Relaxed structures: Ru3Tl on amorphous ZrO2

The learned potential PET-MAD made the oxide and the electrode by melting and quenching. DFT then relaxed the atoms toward forces of 0.1 eV/Å.

A periodic stack of oxide and electrode (O84Ru53Tl17Zr42), relaxed in r2SCAN:
196
Lattice="10.5 0 0 0 10.5 0 0 0 27.5073" pbc="T T T"
Zr 3.583 2.96 0.077
Zr 1.306 6.333 0.274
Zr 9.622 9.749 0.581
O 8.283 8.008 0.703
Zr 10.243 2.761 0.788
Zr 6.985 1.46 0.909
O 0.69 4.613 1.095
O 0.436 8.123 1.139
O 0.458 0.786 1.2
O 3.725 0.908 1.243
O 5.448 3.132 1.161
O 5.252 8.554 1.201
O 8.204 3.212 1.354
Zr 6.926 4.814 1.744
O 7.904 10.26 1.674
O 5.073 6.029 1.776
O 2.781 3.062 2.024
O 2.787 9.205 2.074
O 2.325 6.456 2.156
Zr 7.292 8.371 2.347
Zr 2.081 0.631 2.465
Zr 4.05 7.62 2.67
O 7.807 6.316 2.8
O 6.148 1.311 2.919
O 0.138 2.866 2.906
Zr 0.991 7.988 3.132
Zr 4.588 2.786 3.211
Zr 1.549 4.456 3.153
O 9.037 8.469 3.464
O 6.177 4.175 3.573
O 0.239 6.079 3.554
O 0.795 10.001 3.63
O 5.722 8.139 3.831
O 8.798 1.034 4.016
O 3.118 1.351 4.084
O 3.439 4.41 4.094
O 2.752 7.819 4.309
Zr 9.024 6.572 4.546
Zr 6.856 1.015 4.842
Zr 9.807 2.725 4.856
O 8.794 4.602 4.922
O 1.141 3.754 5.086
Zr 9.772 10.028 5.084
O 5.252 2.417 5.188
O 0.167 8.026 5.383
Zr 6.664 4.302 5.517
O 7.766 9.688 5.634
O 5.296 10.32 5.642
O 7.257 6.612 5.681
O 7.757 2.544 5.871
Zr 6.076 8.315 5.853
Zr 3.612 0.888 6.009
O 10.416 1.176 5.998
Zr 3.078 4.32 6.126
Zr 2.298 7.912 6.25
O 5.003 4.853 6.423
O 2.409 9.938 6.529
O 4.345 7.839 6.616
O 2.163 5.956 6.676
O 3.211 2.521 7.185
Tl 8.756 1.369 8.45
Tl 10.429 4.58 8.578
Tl 10.265 8.841 8.776
Tl 6.484 4.597 8.912
Tl 5.575 10.293 8.938
Tl 3.84 7.307 9.123
Ru 3.884 2.296 9.205
Tl 7.209 7.643 9.477
Tl 2.167 0.19 9.755
Ru 1.315 6.713 9.893
Ru 2.875 4.612 9.993
Ru 6.532 2.178 10.239
Ru 0.217 2.269 10.463
Ru 9.521 6.44 10.933
Ru 8.887 3.85 11.043
Ru 5.237 6.024 11.112
Ru 4.776 3.584 11.223
Ru 8.494 1.159 11.279
Ru 8.924 8.987 11.344
Ru 4.574 0.921 11.403
Ru 2.545 2.54 11.501
Ru 0.81 4.612 11.547
Ru 3.759 8.998 11.597
Ru 6.532 9.601 11.84
Ru 0.261 0.082 11.851
Ru 0.915 8.167 11.9
Ru 2.759 6.294 11.992
Ru 7.417 6.962 12.29
Ru 6.807 4.381 12.522
Ru 6.471 1.55 12.917
Ru 2.563 0.352 13.123
Ru 5.094 7.622 13.128
Ru 0.6 2.342 13.203
Ru 9.153 5.269 13.195
Ru 8.613 2.737 13.351
Ru 8.639 0.004 13.516
Ru 4.116 2.387 13.579
Ru 2.258 4.158 13.602
Ru 4.604 5.16 13.585
Ru 0.946 6.312 13.723
Ru 9.525 8.035 13.818
Ru 2.628 8.22 13.828
Ru 4.91 10.178 13.778
Ru 7.063 8.679 14.326
Ru 0.583 10.065 14.361
Ru 6.908 5.95 14.584
Ru 6.179 3.345 14.792
Ru 0.275 4.124 15.145
Ru 9.798 1.516 15.287
Ru 2.081 1.909 15.32
Ru 7.144 0.987 15.401
Ru 2.681 6.033 15.523
Ru 4.764 7.425 15.521
Ru 9.35 6.254 15.628
Ru 3.062 9.892 15.645
Ru 3.827 3.814 15.739
Ru 0.82 7.966 15.675
Ru 4.584 1.365 15.91
Ru 9.005 9.419 15.908
Tl 8.389 3.699 16.436
Ru 5.689 9.6 16.374
Ru 7.206 7.5 16.626
Tl 0.687 0.181 17.341
Tl 5.506 5.386 17.335
Tl 1.61 4.05 17.73
Tl 2.858 7.71 17.856
Tl 6.081 2.401 18.152
Tl 9.802 7.381 18.182
Tl 7.637 9.914 18.491
Tl 3.737 0.159 18.559
O 6.794 3.855 20.532
O 4.911 6.39 20.579
O 3.513 2.67 21.148
O 8.586 5.945 21.072
O 1.279 7.811 21.126
O 5.632 1.258 21.31
O 2.093 5.426 21.339
Zr 0.088 6.154 21.431
Zr 6.674 6.824 21.421
O 7.042 8.819 21.375
O 8.375 1.833 21.524
O 10.494 4.013 21.497
Zr 5.311 3.483 21.744
O 1.7 1.022 21.848
Zr 8.438 3.784 21.809
Zr 3.386 7.078 21.769
O 3.236 9.232 21.914
Zr 1.004 9.662 21.904
Zr 3.812 0.655 22.049
Zr 7.295 0.265 22.061
Zr 1.971 3.55 22.146
O 9.525 9.778 22.243
O 6.693 5.055 22.754
O 5.283 7.394 22.833
O 3.822 4.488 22.958
O 10.348 6.311 23.348
O 6.034 2.74 23.498
O 5.608 10.415 23.529
O 2.935 6.955 23.764
O 3.383 1.411 23.886
O 8.878 3.593 23.871
O 1.03 9.225 23.906
O 7.977 0.599 24.128
O 1.494 3.866 24.162
Zr 9.43 9.667 24.278
O 7.838 8.325 24.383
Zr 5.767 8.505 24.358
Zr 6.463 4.486 24.73
Zr 3.184 5.015 24.84
O 10.446 0.949 24.914
Zr 10.153 5.12 24.996
Zr 5.361 1.48 25.068
O 8.09 5.657 25.081
O 5.074 5.943 25.208
Zr 2.284 8.219 25.232
Zr 8.808 2.144 25.318
O 4.059 9.187 25.27
Zr 1.905 1.198 25.409
O 4.473 3.432 25.54
O 1.579 6.195 25.67
O 6.922 2.714 25.912
O 9.551 9.005 26.23
Zr 8.139 7.292 26.324
O 6.144 7.975 26.32
O 3.788 1.218 26.358
O 9.855 3.543 26.355
O 1.943 9.97 26.449
O 9.936 6.3 26.707
O 1.667 2.492 26.931
O 5.959 0.42 26.974
O 3.327 5.037 27.17
O 3.136 7.709 27.174
O 8.857 1.201 27.29
Zr 4.965 6.552 27.289
O 6.848 5.66 27.4
Zr 4.005 9.839 27.479

A periodic stack of oxide and electrode (O84Ru53Tl17Zr42), relaxed in r2SCAN:
196
Lattice="10.5 0 0 0 10.5 0 0 0 27.6516" pbc="T T T"
Zr 2.14 3.26 0.214
O 5.913 9.763 0.296
Zr 7.168 1.035 0.396
Zr 6.738 5.748 0.356
O 3.026 1.371 0.497
Zr 9.366 3.366 0.631
O 0.629 4.682 0.874
O 2.787 6.465 1.243
O 0.053 7.28 1.396
Zr 9.017 8.831 1.421
O 0.262 2.187 1.479
O 8.586 5.175 1.535
O 7.709 2.779 1.629
Zr 1.957 8.495 1.67
O 5.699 1.224 1.966
O 3.342 3.479 1.975
O 5.803 5.146 2.045
O 0.335 9.737 2.03
O 8.363 0.209 2.23
O 3.4 9.864 2.368
Zr 3.793 1.495 2.499
O 7.904 7.804 2.651
Zr 3.654 5.363 2.779
Zr 0.008 5.722 2.792
Zr 10.361 0.957 3.049
Zr 7.356 4.331 3.15
O 1.859 1.457 3.502
O 2.257 7.847 3.549
O 1.713 5.071 3.719
O 4.646 6.894 3.735
O 5.962 9.589 3.679
Zr 6.998 0.898 3.769
O 6.158 2.952 3.902
O 8.856 1.991 4.045
O 9.262 4.663 3.996
Zr 4.106 8.911 4.136
O 10.255 7.085 4.309
O 4.222 1.032 4.496
Zr 7.174 8.107 4.502
O 4.034 4.378 4.664
O 7.042 5.862 4.714
O 8.17 9.876 4.838
O 0.232 0.125 5.035
Zr 2.163 0.96 5.394
Zr 1.456 7.475 5.489
O 2.767 9.455 5.557
O 0.682 2.713 5.731
Zr 5.186 2.757 5.733
Zr 2.033 4.257 5.737
Zr 5.014 6.029 5.744
O 6.905 1.607 5.836
Zr 9.073 5.783 5.796
O 5.463 8.051 5.765
Zr 9.107 2.279 6.075
O 3.008 6.283 6.095
O 8.38 7.687 6.215
O 0.547 5.615 6.257
O 3.17 2.523 6.361
Zr 9.472 9.553 6.385
O 8.666 4.063 6.739
O 5.592 4.382 6.753
O 0.544 8.488 6.877
O 9.305 0.786 7.355
Tl 5.209 10.117 7.587
Tl 1.92 3.99 9.006
Tl 7.538 5.729 9.049
Tl 4.367 6.186 9.086
Tl 8.251 9.838 9.716
Tl 6.233 1.956 9.884
Tl 3.013 0.73 10.101
Tl 5.255 8.853 10.412
Tl 2.069 7.546 10.767
Ru 5.744 4.579 11.028
Tl 9.534 7.314 11.011
Tl 9.435 3.099 11.17
Ru 3.165 4.945 11.457
Ru 1.669 2.834 11.56
Tl 0.274 0.002 11.913
Ru 4.271 2.706 11.917
Ru 7.812 5.305 12.01
Ru 5.27 0.298 12.337
Ru 7.877 0.574 12.306
Ru 5.215 6.859 12.266
Ru 0.675 5.252 12.499
Ru 6.88 2.833 12.677
Ru 7.11 8.456 12.892
Ru 3.369 9.045 13.009
Ru 2.773 1.112 13.198
Ru 2.909 6.517 13.445
Ru 4.875 4.628 13.517
Ru 0.793 8.029 13.455
Ru 0.386 2.19 13.783
Ru 2.428 3.905 13.817
Ru 9.164 6.763 13.775
Ru 9.108 4.218 13.918
Ru 9.123 9.767 14.212
Ru 4.958 1.957 14.295
Ru 6.757 5.987 14.315
Ru 6.605 10.381 14.505
Ru 8.501 1.745 14.645
Ru 5.022 7.975 14.646
Ru 1.335 10.148 14.758
Ru 0.706 5.765 14.972
Ru 6.844 3.591 15.223
Ru 4.008 10.308 15.269
Ru 7.608 8.103 15.392
Ru 2.491 8.158 15.503
Ru 2.245 2.014 15.627
Ru 3.758 5.823 15.668
Ru 10.204 8.004 15.853
Ru 10.382 3.376 15.966
Ru 4.404 3.573 16.13
Ru 8.649 5.552 16.065
Ru 10.366 0.815 16.25
Ru 8.132 0.002 16.582
Ru 5.816 6.623 16.848
Ru 5.889 1.384 16.853
Ru 2.011 4.367 16.943
Ru 5.781 9.304 16.873
Ru 8.299 2.713 17.149
Ru 2.448 0.008 17.268
Ru 1.594 6.744 17.35
Ru 6.303 4.383 17.53
Ru 3.739 8.054 17.65
Ru 1.075 2.184 17.945
Ru 3.551 2.177 18.013
Tl 8.093 7.57 18.214
Tl 10.075 4.757 18.423
Tl 0.229 9.349 18.423
Ru 4.478 10.372 18.651
Tl 3.933 5.451 18.929
Ru 5.583 2.781 19.146
Tl 7.711 0.935 19.252
O 4.457 9.763 20.564
O 0.781 5.338 20.695
O 7.887 8.682 20.656
O 5.704 3.07 21.246
O 1.405 8.285 21.255
O 8.737 3.445 21.403
Zr 2.32 6.364 21.424
Zr 9.755 8.492 21.392
Zr 6.213 9.248 21.545
O 9.707 10.449 21.7
Zr 2.882 9.585 22.032
Zr 10.069 4.688 22.132
O 9.065 6.493 22.093
Zr 3.974 2.908 22.253
O 2.792 1.254 22.372
O 3.094 4.68 22.354
O 3.639 7.63 22.382
O 6.998 0.296 22.568
Zr 7.223 3.22 22.701
O 6.407 7.637 22.744
O 4.698 9.726 23.191
O 1.208 6.237 23.316
Zr 8.958 0.106 23.528
O 9.684 8.662 23.485
O 0.646 3.507 23.563
O 5.456 2.364 23.723
O 6.311 4.765 23.734
O 1.718 9.753 23.708
O 8.753 4.453 23.831
Zr 7.931 6.397 23.85
O 8.052 1.995 24.133
Zr 4.789 7.702 24.146
Zr 1.93 1.312 24.348
O 3.273 3.084 24.325
Zr 5.841 0.45 24.478
Zr 2.065 4.722 24.477
O 10.406 1.061 24.596
Zr 0.858 7.957 24.697
O 4.099 5.716 24.901
O 7.523 9.871 24.942
O 9.475 6.74 25.125
Zr 9.586 2.965 25.164
O 6.598 7.109 25.189
O 2.923 7.846 25.155
Zr 5.132 3.94 25.29
O 3.388 0.645 25.444
O 5.135 9.228 25.6
O 1.173 2.898 26.042
O 1.448 5.899 26.05
O 5.804 1.359 26.415
O 9.388 4.508 26.537
Zr 6.943 8.664 26.534
O 0.423 8.247 26.593
O 6.45 4.327 26.701
O 8.703 2.049 26.892
O 3.516 4.328 26.861
Zr 3.355 6.68 26.855
Zr 10.156 6.365 27.069
Zr 4.109 10.38 27.174
O 5.303 6.981 27.418
O 8.359 9.881 27.474
O 8.173 7.262 27.587
O 3.031 8.71 27.603

A periodic stack of oxide and electrode (O84Ru53Tl17Zr42), relaxed in r2SCAN:
196
Lattice="10.5 0 0 0 10.5 0 0 0 27.3489" pbc="T T T"
Zr 7.29 9.612 0.085
Zr 3.729 4.12 0.232
O 5.464 5.325 0.169
Zr 7.125 2.221 0.398
O 8.906 3.555 0.41
O 1.337 8.256 0.442
O 2.381 5.528 0.804
O 0.456 0.879 0.852
O 9.321 8.997 0.861
O 5.75 0.369 1.164
O 8.261 0.735 1.198
O 2.94 10.495 1.208
Zr 5.723 6.96 1.388
O 7.789 5.915 1.486
O 4.294 8.347 1.628
O 0.81 3.399 1.769
O 10.291 5.926 2.01
O 6.96 8.561 2.012
Zr 2.205 1.765 2.145
O 6.899 3.174 2.184
O 3.642 3.476 2.236
Zr 2.124 8.828 2.238
Zr 8.991 7.514 2.325
Zr 9.648 0.297 2.608
Zr 8.966 4.162 2.568
Zr 1.669 5.026 2.897
Zr 5.219 9.769 3.026
O 1.337 0.175 3.137
O 5.463 6.212 3.15
O 2.169 6.988 3.131
O 0.04 8.665 3.117
O 3.89 1.049 3.336
O 9.483 2.197 3.369
Zr 5.355 2.577 3.369
O 6.272 0.846 4.004
O 7.927 5.016 4.013
O 3.446 9.114 3.984
O 10.493 4.508 4.135
O 8.645 10.114 4.179
O 1.947 2.457 4.275
O 8.585 7.375 4.429
O 6.131 8.78 4.605
O 2.671 5.099 4.727
Zr 6.4 6.728 4.798
Zr 2.484 0.335 5.023
O 5.348 3.573 4.981
Zr 0.044 2.561 5.236
Zr 2.712 7.203 5.151
Zr 10.09 8.925 5.284
Zr 9.292 5.593 5.544
O 0.475 6.864 5.466
O 0.358 0.613 5.563
O 1.663 9.015 5.665
Zr 7.034 10.347 5.706
O 4.598 6.755 5.779
Zr 3.227 3.562 6.042
O 8.964 3.594 6.161
O 3.557 1.465 6.309
O 7.259 5.7 6.391
O 8.643 9.431 6.58
O 6.888 1.599 6.739
O 1.303 3.352 6.684
Zr 6.773 3.615 6.774
O 4.771 3.868 7.305
Ru 0.59 6.819 7.544
Ru 4.393 10.409 7.461
Ru 4.62 7.785 7.564
Ru 2.261 8.701 7.664
Ru 1.47 4.794 8.163
Ru 8.935 8.093 8.174
Ru 6.991 6.519 8.385
Ru 6.436 9.095 8.528
Ru 6.029 1.371 8.832
Tl 8.848 0.337 8.919
Tl 9.692 3.329 8.885
Ru 4.499 4.911 8.96
Tl 1.565 0.287 9.207
Ru 2.917 6.852 9.283
Ru 7.052 4.143 9.437
Ru 9.31 6.003 9.565
Ru 4.026 9.157 9.671
Ru 0.591 7.817 9.847
Tl 2.492 3.051 10.048
Ru 5.311 7.03 10.175
Ru 7.749 7.798 10.596
Ru 5.168 3.114 10.744
Ru 1.244 5.527 10.694
Ru 6.31 10.227 10.707
Ru 4.056 0.919 10.823
Tl 7.805 2.254 11.309
Ru 7.456 5.439 11.52
Ru 2.687 7.652 11.585
Ru 4.202 5.324 11.685
Tl 9.721 9.398 11.817
Ru 9.783 6.493 11.978
Ru 4.713 9.364 12.448
Tl 0.395 3.254 12.515
Tl 2.076 10.348 12.482
Ru 5.945 7.096 12.64
Ru 5.521 1.306 12.993
Ru 3.301 2.972 12.954
Ru 7.241 9.734 12.995
Ru 5.814 3.849 13.086
Ru 2.084 5.667 13.137
Ru 8.236 4.382 13.65
Ru 0.876 7.858 13.681
Ru 8.123 1.703 13.882
Ru 8.321 7.242 14.035
Ru 3.591 7.612 13.98
Ru 10.268 0.53 14.073
Ru 4.071 5.043 14.416
Ru 10.37 5.622 14.363
Ru 4.007 10.42 14.653
Ru 5.903 8.474 14.754
Ru 1.908 1.334 14.894
Ru 6.36 5.815 14.864
Ru 4.538 2.461 15.078
Ru 1.929 3.811 15.081
Ru 8.828 9.464 15.091
Ru 6.396 0.476 15.223
Ru 9.896 3.124 15.157
Ru 6.962 3.254 15.503
Ru 1.982 6.426 15.612
Ru 8.511 5.377 16.012
Ru 10.036 7.463 16
Tl 1.696 9.273 16.058
Tl 4.395 7.056 16.814
Tl 8.498 1.315 16.92
Tl 7.466 7.963 17.27
Tl 3.635 3.984 17.385
Tl 0.363 5.119 17.524
Tl 1.01 1.857 17.596
Tl 4.708 10.409 17.566
Tl 6.703 4.649 18.11
O 1.199 6.368 20.191
O 3.686 4.476 20.63
O 3.945 7.852 20.732
O 1.92 10.001 20.724
O 4.385 1.342 20.788
O 9.45 8.489 21.023
Zr 3.897 9.877 20.989
O 6.619 3.557 21.068
Zr 2.939 6.256 21.195
O 0 1.613 21.325
O 9.315 4.866 21.494
Zr 4.683 3.097 21.571
Zr 10.414 6.657 21.618
Zr 0.192 10.144 21.601
O 5.856 9.506 22.032
O 6.629 6.532 22.208
Zr 7.655 8.576 22.209
Zr 10.426 3.274 22.341
Zr 7.494 4.561 22.41
O 1.487 7.659 22.539
O 1.154 5.008 22.585
O 8.675 10.24 22.944
O 3.703 5.752 23.111
O 3.468 10.165 23.062
O 9.06 7.217 23.238
O 3.584 2.756 23.333
O 8.729 2.968 23.398
O 0.947 10.22 23.446
O 5.791 4.205 23.483
O 6.407 1.284 23.813
O 1.142 2.744 23.897
Zr 5.49 6.509 23.862
Zr 2.328 1.088 24.122
O 6.86 8.444 24.135
Zr 5.304 9.91 24.112
Zr 2.341 4.56 24.245
O 4.207 8.074 24.314
Zr 2.113 8.386 24.279
Zr 8.404 1.05 24.476
Zr 5.391 2.795 24.942
O 7.203 5.938 24.897
O 4.172 1.067 25.112
O 2.177 6.487 25.205
Zr 8.642 7.616 25.157
O 0.298 8.128 25.439
O 3.931 4.205 25.523
O 2.132 10.146 25.718
O 10.142 1.349 25.757
O 8.774 9.617 25.754
O 7.041 3.499 25.995
O 1.057 4.347 26.049
O 7.224 0.919 26.172
O 5.401 9.584 26.236
O 9.453 6.119 26.388
Zr 0.17 9.876 26.707
Zr 7.597 5.287 26.845
Zr 0.961 6.422 26.822
O 7.197 7.578 26.889
Zr 4.19 0.448 27.109
Zr 0.339 2.778 27.131
O 5.069 2.417 27.155
O 2.474 2.363 27.344

A periodic stack of oxide and electrode (O84Ru53Tl17Zr42), relaxed in r2SCAN:
196
Lattice="10.5 0 0 0 10.5 0 0 0 27.3718" pbc="T T T"
Zr 7.783 4.909 0.068
Zr 6.743 1.46 0.22
O 8.622 2.736 0.186
O 8.171 10.224 0.229
Zr 4.204 6.161 0.314
Zr 3.992 9.571 0.393
O 10.439 1.044 1.051
O 8.409 6.915 1.08
O 0.307 3.627 1.314
O 0.004 8.796 1.31
O 3.489 7.826 1.429
O 2.638 0.13 1.485
O 5.096 0.801 1.472
O 5.83 8.717 1.715
O 0.46 6.297 1.89
O 2.893 3.45 2.036
O 7.903 4.3 2.047
O 5.219 5.826 2.066
O 7.462 1.422 2.211
Zr 9.195 2.557 2.246
Zr 0.875 10.362 2.528
Zr 3.688 1.787 2.713
Zr 1.41 4.62 2.766
Zr 9.432 7.381 2.88
Zr 6.545 10.203 3.03
Zr 4.503 7.488 3.239
O 8.33 9.156 3.186
Zr 6.455 4.767 3.37
O 9.996 1.081 3.613
O 5.105 3.212 3.67
O 10.245 3.657 3.716
O 2.785 6.13 3.668
O 2.075 1.122 3.765
O 7.888 6.311 3.972
O 0.306 8.858 3.962
O 4.904 0.628 4.168
O 5.806 8.647 4.383
O 3.192 8.658 4.407
O 0.017 6.23 4.474
O 7.522 3.596 4.726
O 2.141 3.73 4.688
O 5.319 6.019 4.737
O 7.465 0.596 4.82
Zr 1.652 7.415 5.01
Zr 9.169 10.023 4.993
Zr 0.718 2.214 5.089
Zr 6.074 2.102 5.256
Zr 9.124 4.83 5.35
Zr 3.642 4.849 5.45
Zr 6.879 7.262 5.842
Zr 4.401 9.702 5.905
O 0.239 0.402 5.994
O 8.392 8.518 5.975
O 9.998 3.307 6.255
O 4.864 3.466 6.287
O 2.752 6.4 6.296
O 7.936 5.772 6.615
O 5.275 0.822 6.735
O 5.439 8.309 6.912
Ru 1.641 0.016 7.472
Tl 0.545 7.816 7.892
Ru 3.941 3.509 8.115
Tl 8.95 1.76 8.227
Ru 6.191 2.087 8.174
Tl 1.14 4.84 8.23
Ru 1.891 2.189 8.381
Ru 3.988 0.602 8.635
Tl 8.195 8.883 8.927
Ru 5.411 8.583 9.022
Ru 3.943 5.935 9.146
Ru 2.891 8.677 9.215
Ru 6.047 4.37 9.279
Tl 8.617 5.156 9.574
Ru 0.597 10.265 9.721
Ru 6.408 0.358 9.959
Ru 6.396 6.73 10.248
Ru 0.132 2.383 10.374
Ru 4.839 2.394 10.401
Ru 1.796 6.584 10.432
Ru 2.591 3.888 10.567
Ru 2.49 1.296 10.699
Ru 7.451 2.552 10.663
Ru 10.127 7.957 10.655
Ru 8.857 0.431 11.038
Ru 4.3 9.992 10.958
Ru 4.039 7.482 11.231
Ru 0.02 4.971 11.407
Ru 4.847 4.986 11.383
Ru 1.879 9.011 11.636
Ru 7.155 8.987 11.679
Ru 0.578 0.586 12.292
Ru 7.137 4.425 12.321
Ru 5.848 1.058 12.411
Ru 8.653 6.602 12.441
Ru 9.116 2.627 12.573
Ru 1.188 3.108 12.629
Ru 3.766 2.91 12.68
Ru 2.689 5.304 12.694
Ru 6.19 6.757 12.818
Ru 0.753 7.064 12.803
Ru 9.575 9.074 12.908
Ru 3.293 0.39 13.166
Ru 5.128 9.063 13.232
Ru 8.119 0.547 13.554
Ru 3.192 7.569 13.737
Ru 5.077 4.767 13.944
Ru 10.119 4.866 13.883
Ru 6.826 2.783 14.194
Ru 7.448 8.686 14.222
Ru 1.309 9.213 14.238
Ru 7.629 5.468 14.623
Ru 9.609 7.255 14.775
Ru 5.872 0.268 14.857
Ru 2.115 3.906 14.863
Tl 0.771 1.35 15.026
Ru 8.992 3.033 15.139
Ru 1.449 6.305 15.121
Ru 5.418 7.274 15.131
Tl 4.251 2.346 15.492
Tl 3.553 9.593 15.872
Tl 8.022 0.616 16.548
Tl 3.733 5.701 16.547
Tl 7.649 7.439 16.853
Tl 6.583 4.003 16.981
Tl 9.869 5.104 16.971
Tl 0.638 8.367 16.962
Tl 1.887 3.416 17.836
Tl 0.166 0.698 18.188
Tl 5.048 8.26 18.51
O 7.466 1.771 20.7
O 0.593 9.604 20.742
O 0.555 2.565 20.847
O 5.512 6.79 20.796
O 7.894 5.204 20.863
O 3.059 0.899 21.136
O 5.747 9.784 21.084
O 0.353 6.192 21.214
O 3.056 7.768 21.445
Zr 7.565 10.412 21.444
O 5.133 3.848 21.464
Zr 7.158 3.474 21.582
O 2.638 4.429 21.717
Zr 0.898 0.853 21.76
Zr 0.545 4.323 21.842
Zr 7.271 6.758 21.779
Zr 1.009 8.008 21.768
Zr 4.119 5.958 21.929
O 8.36 8.521 21.888
Zr 3.953 9.721 22.008
Zr 3.653 2.617 22.184
O 9.451 0.718 22.444
O 9.057 3.704 22.772
O 2.135 9.623 23.102
O 5.844 5.983 23.169
O 1.814 1.981 23.255
O 4.379 0.894 23.361
O 6.724 2.782 23.447
O 7.192 10.452 23.413
O 8.429 6.581 23.647
O 0.215 8.22 23.626
O 0.797 4.751 23.816
O 4.714 8.768 23.79
O 3.355 6.558 23.867
Zr 8.547 1.698 24.046
O 3.829 3.443 24.084
Zr 8.816 8.695 24.079
Zr 9.309 4.959 24.506
Zr 2.363 8.414 24.822
Zr 5.572 10.459 24.839
Zr 5.416 7 24.898
O 9.313 10.452 25.031
Zr 2.73 1.587 25.074
O 9.686 2.902 25.147
Zr 5.695 3.393 25.214
Zr 2.443 5.068 25.171
O 6.912 8.453 25.161
O 7.438 4.605 25.377
O 1.266 6.694 25.408
O 7.06 1.489 25.534
O 3.386 10.145 25.688
O 4.524 5.173 25.787
O 4.66 1.758 25.922
O 1.999 3.284 26.049
O 1.018 0.978 26.092
O 9.278 8.124 26.243
O 4.004 7.76 26.267
O 9.722 5.253 26.577
O 1.353 8.809 26.584
O 5.793 9.965 26.823
Zr 0.204 2.705 26.905
O 6.295 6.56 26.916
Zr 10.184 10.04 26.879
O 6.155 3.483 27.331
O 2.326 5.647 27.342
Zr 0.411 6.982 27.298
Zr 7.377 8.39 27.315
